Relaxed structures: P63/mmc Mg(10-10) on I4/m Ti5Se4(100)

6 cells of Mg(10-10) on 3 of Ti5Se4(100), with [1-210] along [010]; the film is strained by +2.5% and −0.2% in the plane and −0.8% along its normal. The learned potential PET-MAD placed the film on the substrate, for up to three pairs of terminations. DFT then relaxed up to 6 Å on each side of the interface, with the rest of the substrate held and the rest of the film rigid, and the same atoms of each slab alone.

The interface (Mg60Se36Ti45), relaxed in r2SCAN+rVV10:
141
Lattice="0 9.658 0 -10.4541 0 0 0 0 40.96" pbc="T T F"
Se -8.715 4.248 6.559
Se -5.23 4.248 6.559
Se -1.746 4.248 6.559
Ti -6.974 5.902 7.483
Ti -3.489 5.902 7.483
Ti -0.004 5.902 7.483
Ti -6.973 3.107 8.088
Ti -3.488 3.107 8.088
Ti -0.003 3.107 8.088
Se -8.716 7.446 8.591
Se -5.232 7.446 8.591
Se -1.747 7.446 8.591
Ti -8.715 4.814 9.222
Ti -5.23 4.814 9.222
Ti -1.745 4.814 9.222
Se -8.716 2.139 9.724
Se -5.231 2.139 9.724
Se -1.746 2.139 9.724
Ti -6.974 6.719 10.418
Ti -3.489 6.719 10.418
Ti -0.004 6.719 10.418
Ti -6.973 3.562 11.05
Ti -3.488 3.562 11.05
Ti -0.003 3.562 11.05
Se -6.97 9.093 11.384
Se -3.486 9.093 11.384
Se -0.001 9.093 11.384
Se -8.717 5.388 11.817
Se -5.232 5.388 11.817
Se -1.747 5.388 11.817
Ti -8.711 1.233 12.133
Ti -5.227 1.233 12.133
Ti -1.742 1.233 12.133
Ti -8.712 7.787 12.761
Ti -5.227 7.787 12.761
Ti -1.742 7.787 12.761
Se -6.969 2.633 13.445
Se -3.485 2.633 13.445
Se 0 2.633 13.445
Ti -6.969 0 14
Ti -3.485 0 14
Ti 0 0 14
Se -6.969 7.025 14.555
Se -3.485 7.025 14.555
Se 0 7.025 14.555
Ti -8.712 1.871 15.24
Ti -5.227 1.871 15.24
Ti -1.742 1.871 15.24
Ti -8.712 8.401 15.865
Ti -5.227 8.412 15.851
Ti -1.742 8.4 15.868
Se -8.717 4.269 16.202
Se -5.225 4.267 16.177
Se -1.732 4.269 16.2
Se -3.48 0.549 16.607
Se 0 0.547 16.61
Se -6.973 0.551 16.609
Ti -6.97 6.085 16.952
Ti -3.476 6.083 16.951
Ti -0.001 6.087 16.959
Ti -10.45 2.925 17.588
Ti -6.973 2.929 17.573
Ti -3.477 2.929 17.566
Se -5.223 7.52 18.238
Se -8.716 7.491 18.276
Se -1.736 7.487 18.284
Ti -8.754 4.81 18.812
Ti -5.215 4.804 18.772
Ti -1.7 4.809 18.811
Se -5.216 2.154 19.333
Se -8.723 2.188 19.416
Se -1.729 2.183 19.409
Ti -6.919 6.604 19.904
Ti -3.543 6.622 19.928
Ti -10.439 6.696 20.02
Ti -6.902 3.533 20.655
Ti -3.53 3.545 20.664
Ti -0.01 3.487 20.856
Se -8.682 5.374 21.335
Se -1.76 5.392 21.323
Se -5.233 5.333 21.353
Mg -7.902 1.194 22.521
Mg -2.392 1.206 22.48
Mg -7.843 7.641 22.785
Mg -2.45 7.665 22.767
Mg -5.152 2.621 23.38
Mg -7.814 4.141 23.424
Mg -2.479 4.109 23.421
Mg -5.139 9.19 23.372
Mg -10.376 9.12 23.558
Mg -10.387 5.948 23.75
Mg -10.377 2.552 23.852
Mg -5.123 6.152 23.875
Mg -7.757 9.186 25.48
Mg -2.522 9.188 25.477
Mg -7.76 6.041 25.654
Mg -2.515 6.034 25.653
Mg -7.762 2.603 25.808
Mg -2.516 2.602 25.821
Mg -5.139 1.081 26.392
Mg -5.139 4.307 26.374
Mg -10.367 1.03 26.528
Mg -10.366 4.33 26.459
Mg -10.368 7.562 26.486
Mg -5.137 7.605 26.529
Mg -7.753 1.093 28.402
Mg -2.526 1.093 28.402
Mg -7.753 4.312 28.402
Mg -2.526 4.312 28.402
Mg -7.753 7.531 28.402
Mg -2.526 7.531 28.402
Mg -10.367 2.701 29.272
Mg -5.139 2.701 29.272
Mg -10.367 5.92 29.272
Mg -5.139 5.92 29.272
Mg -10.367 9.14 29.272
Mg -5.139 9.14 29.272
Mg -7.749 2.702 31.147
Mg -2.522 2.702 31.147
Mg -7.749 5.922 31.147
Mg -2.522 5.922 31.147
Mg -7.749 9.141 31.147
Mg -2.522 9.141 31.147
Mg -10.364 1.091 31.94
Mg -5.136 1.091 31.94
Mg -10.364 4.311 31.94
Mg -5.136 4.311 31.94
Mg -10.364 7.53 31.94
Mg -5.136 7.53 31.94
Mg -7.747 1.089 33.896
Mg -2.52 1.089 33.896
Mg -7.747 4.309 33.896
Mg -2.52 4.309 33.896
Mg -7.747 7.528 33.896
Mg -2.52 7.528 33.896
Mg -10.36 2.7 34.595
Mg -5.133 2.7 34.595
Mg -10.36 5.919 34.595
Mg -5.133 5.919 34.595
Mg -10.36 9.139 34.595
Mg -5.133 9.139 34.595

The strained slab of P63/mmc Mg(10-10) alone (Mg60), relaxed in r2SCAN+rVV10:
60
Lattice="0 9.658 0 -10.4541 0 0 0 0 25.6" pbc="T T F"
Mg -7.745 1.062 7.012
Mg -2.518 1.062 7.012
Mg -7.745 4.281 7.012
Mg -2.518 4.281 7.012
Mg -7.745 7.5 7.012
Mg -2.518 7.5 7.012
Mg -10.359 2.671 7.678
Mg -5.132 2.671 7.678
Mg -10.359 5.891 7.678
Mg -5.132 5.891 7.678
Mg -10.359 9.11 7.678
Mg -5.132 9.11 7.678
Mg -7.748 2.672 9.676
Mg -2.521 2.672 9.676
Mg -7.748 5.891 9.676
Mg -2.521 5.891 9.676
Mg -7.748 9.11 9.676
Mg -2.521 9.11 9.676
Mg -10.363 1.062 10.451
Mg -5.136 1.062 10.451
Mg -10.363 4.281 10.451
Mg -5.136 4.281 10.451
Mg -10.363 7.5 10.451
Mg -5.136 7.5 10.451
Mg -7.752 1.063 12.364
Mg -2.525 1.063 12.364
Mg -7.752 4.282 12.364
Mg -2.525 4.282 12.364
Mg -7.752 7.501 12.364
Mg -2.525 7.501 12.364
Mg -10.365 2.671 13.234
Mg -5.138 2.671 13.234
Mg -10.365 5.89 13.234
Mg -5.138 5.89 13.234
Mg -10.365 9.11 13.234
Mg -5.138 9.11 13.234
Mg -7.748 2.672 15.109
Mg -2.521 2.672 15.109
Mg -7.748 5.892 15.109
Mg -2.521 5.892 15.109
Mg -7.748 9.111 15.109
Mg -2.521 9.111 15.109
Mg -10.362 1.062 15.901
Mg -5.135 1.062 15.901
Mg -10.362 4.281 15.901
Mg -5.135 4.281 15.901
Mg -10.362 7.5 15.901
Mg -5.135 7.5 15.901
Mg -7.746 1.059 17.857
Mg -2.519 1.059 17.857
Mg -7.746 4.279 17.857
Mg -2.519 4.279 17.857
Mg -7.746 7.498 17.857
Mg -2.519 7.498 17.857
Mg -10.359 2.67 18.556
Mg -5.132 2.67 18.556
Mg -10.359 5.889 18.556
Mg -5.132 5.889 18.556
Mg -10.359 9.108 18.556
Mg -5.132 9.108 18.556
